Relaxed crystal structures

Sb2O3 (P-3m1), relaxed in PBE:
{"group": "P-3m1", "cell": {"a": 3.821, "c": 5.75}, "sites": [["Sb", "2d", "1/3", "2/3", 0.244], ["O", "2d", "1/3", "2/3", 0.6273], ["O", "1a", 0, 0, 0]]}

Sb2O3 (Pna21), relaxed in PBE:
{"group": "Pna2_1", "cell": {"a": 9.658, "b": 6.41, "c": 7.899}, "sites": [["Sb", "4a", -0.0435, 0.9162, 0.25], ["Sb", "4a", 0.1383, 0.3325, 0.1538], ["O", "4a", 0.3427, 0.3364, 0.1831], ["O", "4a", 0.3961, 0.6131, -0.1722], ["O", "4a", 0.364, 0.611, 0.4762]]}

Sb2O3 (Pnma), relaxed in PBE:
{"group": "Pnma", "cell": {"a": 6.509, "b": 8.45, "c": 5.69}, "sites": [["Sb", "4c", 0.0073, 0.25, 0.9813], ["Sb", "4b", 0, 0, 0.5], ["O", "4c", 0.4415, 0.25, 0.1697], ["O", "8d", 0.3197, 0.0724, 0.6409]]}

Sb2O3 (F-43m), relaxed in PBE:
{"group": "F-43m", "cell": {"a": 10.73}, "sites": [["Sb", "16e", 0.1259, 0.1259, 0.1259], ["Sb", "16e", 0.5989, 0.5989, 0.5989], ["O", "24f", 0.1927, 0, 0], ["O", "24g", 0.0559, 0.25, 0.25]]}

Sb2O3 (Pnn2), relaxed in PBE:
{"group": "Pnn2", "cell": {"a": 4.475, "b": 9.753, "c": 4.109}, "sites": [["Sb", "4c", 0.2318, 0.1391, 0.228], ["O", "4c", 0.3493, 0.2554, 0.8365], ["O", "2a", 0, 0, -0.0447]]}

Sb2O3 (P3221), relaxed in PBE:
{"group": "P3_221", "cell": {"a": 6.357, "c": 7.466}, "sites": [["Sb", "6c", 0.6278, 0.6941, 0.7455], ["O", "6c", 0.8332, 0.5537, 0.643], ["O", "3a", 0.4339, 0, "2/3"]]}

Sb2O3 (Pnma), relaxed in PBE:
{"group": "Pnma", "cell": {"a": 11.607, "b": 3.453, "c": 9.726}, "sites": [["Sb", "4c", 0.4707, 0.25, 0.1575], ["Sb", "4c", 0.6168, 0.75, 0.4402], ["O", "4c", 0.5469, 0.75, 0.0811], ["O", "4c", 0.6049, 0.25, 0.2954], ["O", "4c", 0.4431, 0.75, 0.4175]]}

Sb2O3 (P42/m), relaxed in PBE:
{"group": "P4_2/m", "cell": {"a": 9.655, "c": 3.501}, "sites": [["Sb", "4j", 0.2464, 0.013, 0], ["Sb", "4j", 0.5107, 0.2448, 0.5], ["O", "4j", 0.0852, 0.1431, 0], ["O", "4j", 0.3226, 0.1476, 0.5], ["O", "4j", 0.4478, 0.3425, 0]]}
